Relaxed surfaces of AsAl39P40 (Cm)

Miller indices refer to the conventional cell with roughly a = 14.3 Å, b = 19.3 Å, c = 13.4 Å, beta = 117.8°. A slab's termination, or an adsorbate's site, needn't be the most stable one. Unless it was free, the lattice is the bulk crystal's, which may come from another functional.

A (010) slab (78 Al, 2 As and 80 P atoms), relaxed in r2SCAN with the first 64 atoms held:
160
Lattice="13.4474 0 0 -6.7026 12.6984 0 0 0 31.3797" pbc="T T F"
Al 10.084 0.003 12.737
P 10.085 2.378 12.748
Al 7.851 3.166 12.748
P 7.885 5.544 12.713
Al -3.338 6.346 12.741
P -3.354 8.728 12.746
Al 7.869 9.54 12.73
P -5.581 11.921 12.719
Al 3.364 0.011 12.757
P 3.362 2.396 12.763
Al 1.12 3.185 12.763
P 1.109 5.56 12.771
Al 3.32 6.387 12.756
P 3.37 8.753 12.755
Al 1.122 9.525 12.758
P 1.15 11.903 12.761
P 4.532 5.539 14.642
Al 6.796 6.343 14.643
Al 0.014 0.015 14.674
P -0.001 2.386 14.686
P 6.724 2.372 14.687
Al 4.475 3.132 14.723
Al 11.21 3.174 14.677
P -2.24 5.548 14.668
P -0.011 8.693 14.664
P 6.752 8.73 14.659
Al -2.231 9.517 14.68
Al 4.53 9.571 14.651
P -2.219 11.901 14.685
P 4.518 11.931 14.672
Al 0.026 12.683 14.691
Al 0.018 6.293 14.769
P 3.302 2.376 16.61
P 10.09 2.369 16.61
Al 7.862 3.165 16.61
Al 1.077 3.293 16.61
P 7.871 5.542 16.61
P 1.232 5.605 16.61
Al -3.338 6.33 16.61
As 4.636 6.812 16.61
P -3.352 8.716 16.61
P 3.389 8.781 16.61
Al 1.062 9.451 16.61
Al 7.864 9.514 16.61
P -5.581 11.895 16.61
P 1.162 11.852 16.61
Al -3.347 12.695 16.61
Al 3.386 12.694 16.61
Al 0.014 0.015 18.547
P -0.001 2.386 18.535
P 6.724 2.372 18.533
Al 4.475 3.132 18.498
Al 11.21 3.174 18.544
Al 0.018 6.293 18.451
Al -2.231 9.517 18.541
P -2.219 11.901 18.536
P 4.518 11.931 18.549
Al 0.026 12.683 18.53
P -2.24 5.548 18.552
P 4.532 5.539 18.579
Al 6.796 6.343 18.577
P -0.011 8.693 18.557
P 6.752 8.73 18.562
Al 4.53 9.571 18.569
P 0.082 2.357 6.838
P 6.815 2.43 6.813
P -2.299 5.567 6.81
P 4.409 5.611 6.825
P 0.106 8.772 6.81
P 6.85 8.787 6.79
P -2.307 11.957 6.81
As -6.651 12.679 6.845
P 4.539 12.01 6.906
Al 6.374 0.257 7.407
Al 4.84 3.432 7.406
Al 11.567 3.393 7.442
Al -0.336 6.596 7.398
Al 6.39 6.619 7.394
Al -1.868 9.781 7.395
Al 4.874 9.781 7.384
Al 1.094 3.139 8.824
Al 7.812 3.167 8.814
Al -3.318 6.331 8.799
Al 3.399 6.339 8.821
Al 1.113 9.517 8.807
Al 7.846 9.535 8.794
Al -3.319 12.682 8.81
Al 10.148 0.013 8.857
P 3.358 2.387 8.891
P 10.064 2.392 8.91
P 1.147 5.544 8.874
P 7.866 5.566 8.873
P -3.352 8.735 8.874
P 3.373 8.744 8.862
P 1.179 11.914 8.871
P -5.606 11.952 8.884
Al 13.423 0.037 10.818
P 0.005 2.408 10.816
P 6.73 2.389 10.807
Al 4.487 3.186 10.842
Al 11.21 3.196 10.841
P -2.232 5.577 10.794
P 4.481 5.579 10.836
Al 0.017 6.348 10.832
Al 6.735 6.364 10.822
P 0.032 8.74 10.8
P 6.753 8.753 10.788
Al -2.22 9.524 10.83
Al 4.502 9.525 10.821
P -2.23 11.915 10.807
P 4.5 11.906 10.823
Al 0.027 12.696 10.827
Al 1.12 3.19 20.449
Al 3.31 6.391 20.441
Al 3.367 0.014 20.456
Al 10.081 0.01 20.468
P 3.375 2.406 20.471
P 10.095 2.392 20.49
Al 7.85 3.171 20.462
P 1.089 5.574 20.467
P 7.873 5.557 20.522
Al -3.336 6.352 20.473
P -3.335 8.741 20.494
P 3.377 8.765 20.477
Al 1.12 9.533 20.452
Al 7.874 9.542 20.476
P -5.584 11.927 20.493
P 1.129 11.919 20.485
P -0.006 2.395 22.407
P 6.715 2.39 22.412
P -2.22 5.564 22.43
P 4.493 5.573 22.36
P 0.005 8.741 22.412
P 6.729 8.744 22.417
P -2.212 11.916 22.41
P 4.514 11.915 22.415
Al 4.461 3.172 22.464
Al 11.184 3.166 22.482
Al 0.035 6.34 22.475
Al 6.753 6.344 22.484
Al -2.251 9.516 22.484
Al 4.474 9.517 22.482
Al -6.676 12.697 22.483
Al 0.044 12.689 22.481
Al 3.009 0.268 23.889
Al 9.731 0.262 23.896
Al 1.478 3.441 23.886
Al 8.199 3.439 23.894
Al 3.019 6.606 23.871
Al 9.732 6.61 23.899
Al 1.492 9.782 23.892
Al 8.213 9.791 23.9
P 3.458 2.443 24.468
P 10.176 2.435 24.483
P 1.045 5.615 24.478
P 7.75 5.611 24.489
P -3.26 8.783 24.485
P 3.469 8.775 24.476
P -5.671 11.967 24.485
P 1.051 11.956 24.481

A (010) slab (78 Al, 2 As and 80 P atoms), relaxed in r2SCAN:
160
Lattice="13.4474 0 0 -6.7026 12.6984 0 0 0 31.3643" pbc="T T F"
P 6.822 2.397 6.828
P -2.326 5.562 6.848
P 0.102 8.731 6.832
P -2.294 11.899 6.76
P 0.064 2.366 6.901
P 4.425 5.6 6.85
P 6.842 8.791 6.879
P 4.362 11.926 6.866
Al 6.37 0.214 7.391
Al 4.86 3.419 7.419
Al -0.348 6.566 7.43
Al 6.402 6.604 7.446
Al -1.873 9.735 7.415
Al 11.542 3.393 7.465
Al 4.844 9.769 7.466
Al 12.981 0.24 7.575
Al 7.813 3.123 8.842
Al 1.136 3.173 8.825
Al 1.105 9.47 8.836
Al -3.256 12.639 8.765
P 3.38 2.349 8.893
P 10.049 2.314 8.907
P 1.155 5.549 8.915
P 7.87 5.527 8.922
Al -3.314 6.286 8.858
Al 3.416 6.32 8.854
P -3.345 8.692 8.925
P 3.361 8.704 8.927
Al 7.835 9.434 8.913
P -5.534 11.864 8.916
P 1.106 11.864 8.896
Al 3.378 12.586 8.925
P 6.732 2.346 10.836
P 0.036 2.414 10.848
P -2.215 5.479 10.841
P 4.487 5.521 10.847
P 0.027 8.694 10.837
P 6.686 8.699 10.848
P -2.227 11.87 10.819
P 4.567 11.928 10.813
As 1.302 0.449 10.883
Al 4.49 3.132 10.871
Al 11.14 3.069 10.872
Al 0.021 6.314 10.877
Al 6.732 6.313 10.874
Al -2.211 9.486 10.871
Al 4.447 9.607 10.87
Al 0.023 12.652 10.865
Al 7.847 9.453 12.741
Al 3.396 12.618 12.685
P 10.065 2.316 12.813
P 3.381 2.352 12.819
Al 7.842 3.138 12.776
Al 1.16 3.198 12.815
P 7.863 5.522 12.792
P 1.154 5.557 12.809
Al 3.397 6.337 12.788
Al 10.108 6.304 12.768
P -3.351 8.693 12.786
P 3.373 8.709 12.789
Al 1.135 9.495 12.777
P -5.546 11.858 12.835
P 1.135 11.871 12.796
Al -3.278 12.661 12.809
Al 13.399 0.015 14.715
P 0.001 2.38 14.713
P 6.727 2.353 14.717
Al 4.504 3.167 14.74
Al 11.203 3.153 14.716
P -2.22 5.53 14.706
P 4.499 5.547 14.747
Al 0.011 6.33 14.74
Al 6.741 6.334 14.719
P 0.015 8.704 14.714
P 6.74 8.719 14.706
Al -2.219 9.489 14.723
Al 4.499 9.512 14.708
P -2.187 11.867 14.743
P 4.485 11.887 14.687
Al 0.037 12.67 14.725
Al 7.856 3.14 16.642
P 7.888 5.518 16.621
Al -3.336 6.321 16.639
Al 3.324 6.364 16.649
P -3.348 8.702 16.647
Al 1.128 9.502 16.649
Al 7.877 9.516 16.624
P -5.576 11.897 16.617
Al -3.334 12.683 16.646
Al 3.384 12.679 16.625
P 3.367 2.369 16.659
P 10.09 2.355 16.651
Al 1.126 3.163 16.657
P 1.112 5.537 16.678
P 3.374 8.73 16.652
P 1.152 11.879 16.658
P 4.529 5.509 18.53
P 6.754 8.701 18.546
Al 4.532 9.547 18.55
P 6.724 2.344 18.578
P 0.001 2.36 18.575
Al 4.474 3.103 18.623
Al 11.21 3.146 18.587
P -2.237 5.521 18.568
Al 6.797 6.312 18.555
P -0.01 8.666 18.552
Al -2.233 9.487 18.589
P -2.212 11.871 18.572
P 4.526 11.906 18.555
Al -6.678 12.686 18.576
Al 0.034 12.653 18.596
Al 0.023 6.269 18.679
P 3.313 2.35 20.517
P 10.102 2.345 20.527
Al 7.864 3.137 20.493
Al 1.074 3.258 20.494
P 7.848 5.521 20.546
Al 10.098 6.303 20.5
As 4.675 6.798 20.481
P -3.343 8.696 20.528
P 3.409 8.763 20.516
Al 1.065 9.418 20.492
Al 7.862 9.481 20.493
P 1.158 11.828 20.524
P -5.588 11.87 20.517
Al -3.342 12.663 20.491
Al 3.393 12.663 20.487
P 1.195 5.579 20.551
P 6.73 2.342 22.439
P -0.012 2.355 22.437
P 4.541 5.514 22.449
Al 0.006 6.236 22.439
P -2.205 11.876 22.443
P 4.527 11.898 22.449
Al 4.463 3.085 22.451
Al 11.18 3.121 22.528
P -2.267 5.515 22.468
P -0.026 8.663 22.457
P 6.752 8.698 22.471
Al -2.262 9.472 22.523
Al 4.508 9.522 22.539
Al 0.058 12.635 22.506
Al -6.659 12.67 22.51
Al 6.819 6.289 22.599
Al 2.906 6.589 23.789
Al 9.727 0.217 23.934
Al 3.029 0.255 23.918
Al 1.471 3.42 23.899
Al 8.202 3.386 23.949
Al 1.467 9.742 23.9
Al 8.233 9.769 23.946
Al 9.742 6.563 23.973
P 3.469 2.442 24.485
P 10.177 2.382 24.532
P 0.989 5.577 24.498
P -3.253 8.746 24.536
P 3.436 8.715 24.463
P -5.65 11.95 24.514
P 1.047 11.911 24.516
P 7.781 5.55 24.604

A (11-2) slab (78 Al, 2 As and 80 P atoms), relaxed in r2SCAN with the first 63 atoms held:
160
Lattice="12.0339 0 0 1.3775 21.567 0 0 0 25.9169" pbc="T T F"
P 10.558 1.87 10.841
Al 9.816 20.007 10.846
Al 11.909 3.864 10.864
P 1.915 7.222 10.863
Al 3.172 9.248 10.872
P 5.26 12.624 10.878
Al 6.518 14.637 10.868
P 8.591 17.99 10.854
Al 3.356 5.393 11.296
P 5.457 8.773 11.294
Al 6.712 10.802 11.277
P 8.808 14.164 11.289
Al 10.06 16.18 11.286
P 12.124 19.504 11.278
P 2.116 3.363 11.35
Al 5.386 0.381 12.146
P 7.511 3.725 12.124
Al 8.758 5.754 12.121
P 10.875 9.143 12.095
Al 12.112 11.175 12.135
P 2.157 14.547 12.131
Al 3.422 16.561 12.152
P 5.507 19.933 12.163
Al 8.938 1.881 12.607
P 11.037 5.275 12.559
Al 12.291 7.305 12.555
P 2.353 10.69 12.567
Al 3.6 12.718 12.55
P 5.707 16.081 12.565
Al 6.951 18.104 12.565
P 9.053 21.447 12.564
P 0.992 0.263 13.309
P 4.405 5.688 13.404
Al 5.661 7.71 13.402
P 7.755 11.086 13.39
Al 9.012 13.103 13.394
P 11.128 16.511 13.386
Al 2.256 2.201 13.453
Al 12.422 18.534 13.476
P 4.58 1.826 13.836
Al 5.836 3.836 13.814
P 7.952 7.211 13.81
Al 9.211 9.239 13.759
P 11.291 12.622 13.835
Al 12.547 14.653 13.828
P 2.65 18.022 13.848
Al 3.824 20.118 13.852
P 10.006 2.195 14.689
Al 11.249 4.218 14.678
P 1.27 7.607 14.684
Al 2.535 9.624 14.674
P 4.625 13.029 14.659
Al 5.917 15.027 14.676
P 8.018 18.386 14.663
Al 9.277 20.403 14.687
Al 11.527 0.388 15.063
P 1.493 3.745 15.102
Al 2.73 5.767 15.088
P 4.822 9.158 15.093
Al 6.056 11.201 15.053
P 8.207 14.54 15.101
Al 9.468 16.568 15.091
P 11.562 19.964 15.129
P 11.085 1.48 6.879
P 2.439 6.828 6.925
P 5.773 12.221 6.926
P 9.102 17.613 6.916
P 12.834 18.995 7.292
P 2.795 2.887 7.4
P 6.144 8.281 7.379
P 9.484 13.668 7.37
Al 0.517 3.084 7.56
Al 3.873 8.482 7.583
Al 7.213 13.868 7.575
Al 10.569 19.238 7.567
Al 3.474 5.029 7.888
Al 6.82 10.42 7.874
Al 10.144 15.808 7.864
Al 13.385 21.173 7.857
P 7.974 3.379 8.116
P 11.37 8.719 8.119
P 2.677 14.115 8.147
P 6.004 19.518 8.162
Al 9.508 1.684 8.625
P 11.663 4.929 8.726
Al 0.874 7.032 8.69
P 2.981 10.332 8.733
Al 4.221 12.428 8.702
P 6.32 15.718 8.728
Al 7.546 17.814 8.683
P 9.686 21.116 8.713
Al 9.33 5.056 8.778
Al 12.685 10.427 8.784
Al 3.994 15.825 8.795
Al 7.352 21.219 8.786
Al 6.26 7.351 9.541
Al 9.612 12.74 9.532
Al 12.948 18.083 9.46
P 3.128 21.453 9.493
Al 2.923 2.001 9.575
P 5.036 5.285 9.614
P 8.392 10.675 9.59
P 11.72 16.047 9.587
Al 9.9 8.841 9.937
P 5.203 1.457 10.027
Al 6.533 3.451 9.957
P 8.549 6.854 10.018
P 11.897 12.239 10.014
Al 1.203 14.226 9.959
P 3.194 17.63 10.029
Al 4.565 19.593 10.011
As 12.956 21.429 10.305
P 6.894 4.125 15.938
P 10.256 9.526 15.888
P 1.568 14.931 15.947
Al 4.739 0.821 16.009
Al 8.075 6.202 15.988
Al 11.429 11.624 16.015
Al 2.769 17.013 16.017
P 4.941 20.306 15.956
P 7.051 0.295 16.365
Al 8.366 2.301 16.433
P 10.385 5.677 16.361
As 7.947 9.394 16.41
P 1.703 11.08 16.364
Al 3.017 13.091 16.424
P 5.079 16.475 16.368
Al 6.393 18.484 16.433
Al 11.681 7.688 16.462
Al 4.92 4.029 17.165
P 3.801 6.073 17.229
P 7.142 11.483 17.209
Al 11.631 14.827 17.175
P 10.519 16.873 17.231
Al 2.97 20.236 17.184
P 0.456 0.699 17.264
Al 1.776 2.732 17.28
Al 5.114 8.105 17.257
Al 8.504 13.514 17.275
Al 11.85 18.918 17.287
P 3.978 2.096 17.822
P 7.406 7.627 17.779
P 10.692 12.883 17.835
P 2.016 18.289 17.824
Al 10.866 4.168 18.091
Al 2.177 9.555 18.082
Al 5.557 14.945 18.076
Al 8.899 20.347 18.091
Al 10.44 0.672 18.396
Al 1.749 6.062 18.392
Al 5.116 11.406 18.39
Al 8.467 16.844 18.384
P 9.245 2.619 18.591
P 0.562 8.007 18.602
P 3.952 13.375 18.564
P 7.285 18.79 18.591
P 4.25 9.399 19.044
P 7.627 14.82 19.042
P 0.906 4.046 19.051
P 10.969 20.22 19.056

A (20-1) slab (78 Al, 2 As and 80 P atoms), relaxed in r2SCAN with the first 60 atoms held:
160
Lattice="15.328 0 0 -3.1764 14.9953 0 0 0 27.9322" pbc="T T F"
P 5.697 2.852 11.376
P 8.089 5.867 11.425
P 10.543 8.831 11.376
P -2.343 11.808 11.379
P 0.114 14.841 11.379
Al 10.123 1.747 11.621
Al 12.54 4.73 11.621
Al -0.357 7.729 11.606
Al 2.086 10.731 11.619
Al 4.516 13.742 11.606
P 12.422 2.355 11.718
P -0.511 5.368 11.682
P 1.909 8.374 11.696
P 4.355 11.392 11.696
P 6.794 14.383 11.682
Al 6.246 7.359 11.835
Al 1.487 1.317 11.853
Al 3.896 4.311 11.904
Al 8.742 10.29 11.904
Al 11.171 13.268 11.853
P 15.159 0.137 13.129
P 2.256 3.134 13.163
P 4.702 6.134 13.177
P 7.125 9.124 13.177
P 9.554 12.138 13.163
Al 6.683 2.046 13.392
Al 9.109 5.04 13.409
Al 11.535 8.033 13.392
Al -1.335 10.971 13.375
Al 1.142 14.028 13.375
P 8.968 2.676 13.479
P 11.392 5.668 13.479
P -1.504 8.624 13.47
P 0.942 11.658 13.48
P 3.403 14.679 13.47
Al 0.458 4.587 13.708
Al 2.9 7.583 13.703
Al 5.335 10.587 13.703
Al 7.759 13.597 13.708
Al 13.351 1.602 13.803
As -1.711 13.807 14.13
P 11.734 0.407 15.017
P 14.185 3.431 15.017
P 1.276 6.417 14.976
P 3.715 9.411 14.981
P 6.139 12.418 14.976
Al 3.203 2.365 15.192
Al 5.686 5.321 15.175
Al 8.124 8.33 15.175
Al 10.502 11.372 15.192
P 5.512 2.946 15.255
P 7.972 5.961 15.277
P 10.412 8.993 15.255
P -2.492 11.906 15.262
P -0.013 14.965 15.262
Al 9.944 1.879 15.503
Al 12.374 4.878 15.503
Al -0.519 7.871 15.501
Al 1.92 10.865 15.495
Al 4.344 13.872 15.501
P 12.662 2.16 7.608
P 0.173 5.791 7.75
P 1.625 7.571 7.738
P 5.082 11.837 7.738
P 6.522 13.626 7.75
P 4.008 1.76 7.933
As 6.385 7.247 7.894
P 11.26 10.709 7.933
P 6.453 4.888 8.018
P 8.707 7.669 8.018
P -1.617 13.731 7.985
Al 4.39 3.957 8.541
Al 9.191 9.88 8.541
Al 1.923 0.953 8.558
Al 11.617 12.916 8.558
Al 11.208 3.338 8.733
Al 8.639 0.359 8.843
Al 13.59 6.47 8.843
Al 0.565 9.289 8.82
Al 3.182 12.517 8.82
P 1.168 11.475 9.504
Al 13.447 1.524 9.64
P 9.128 2.545 9.568
P 11.553 5.538 9.568
Al 0.657 4.526 9.735
Al 2.953 7.414 9.736
P -1.458 8.613 9.681
Al 5.51 10.57 9.736
Al 7.86 13.415 9.735
P 3.423 14.637 9.681
P 5.242 8.173 9.8
P 0.432 2.155 9.874
P 2.928 5.085 9.94
P 7.784 11.077 9.94
P 10.133 14.126 9.874
Al -0.724 13.008 10.033
Al 4.798 1.115 10.05
Al 7.305 4.082 10.08
Al 9.672 7.003 10.08
Al 12.055 10.071 10.05
P 0.277 9.705 16.745
P 2.715 12.713 16.745
P 8.357 0.658 16.813
P 10.773 3.692 16.757
P 13.24 6.684 16.813
Al -0.185 2.728 17.018
Al 2.29 5.629 17.022
Al 4.746 8.575 16.976
Al 7.12 11.589 17.022
Al 9.445 14.611 17.018
P 2.111 3.234 17.126
P 4.586 6.205 17.06
P 7.032 9.223 17.06
P 9.425 12.26 17.126
Al 6.534 2.129 17.255
Al 8.967 5.155 17.266
Al 11.423 8.162 17.255
Al -1.507 11.136 17.314
Al 0.945 14.162 17.314
P 14.826 0.407 17.796
P 4.843 1.053 18.54
P 7.341 3.96 18.484
P 9.798 6.992 18.484
P 12.125 10.039 18.54
P -0.642 12.941 18.531
P 3.545 9.548 18.745
Al 11.696 2.943 18.838
Al 1.276 8.911 18.795
Al 3.698 11.9 18.795
P 11.442 0.558 18.872
P 13.977 3.686 18.872
P 1.223 6.557 18.934
P 5.991 12.44 18.934
Al -1.088 6.047 18.97
Al 6.01 14.806 18.97
Al 5.571 5.429 19.171
Al 7.995 8.42 19.171
Al 3.085 2.582 19.283
Al 10.265 11.442 19.283
Al -2.29 14.277 19.501
Al -0.084 1.99 19.717
Al 10.187 14.665 19.717
Al 8.621 2.926 20.121
Al 11.075 5.955 20.121
Al -1.847 8.98 20.129
Al 0.689 11.863 20.132
Al 2.984 14.941 20.129
P 6.55 7.114 20.412
P 4.018 4.314 20.543
P 8.764 10.17 20.543
Al 3.056 6.438 20.57
Al 4.742 8.578 20.624
Al 6.487 10.671 20.57
P 1.721 1.162 20.716
P 11.372 13.071 20.716
P 10.683 3.764 20.789
P 0.239 9.716 20.782
P 2.696 12.748 20.782
P 8.183 0.774 20.862
P 13.09 6.829 20.862
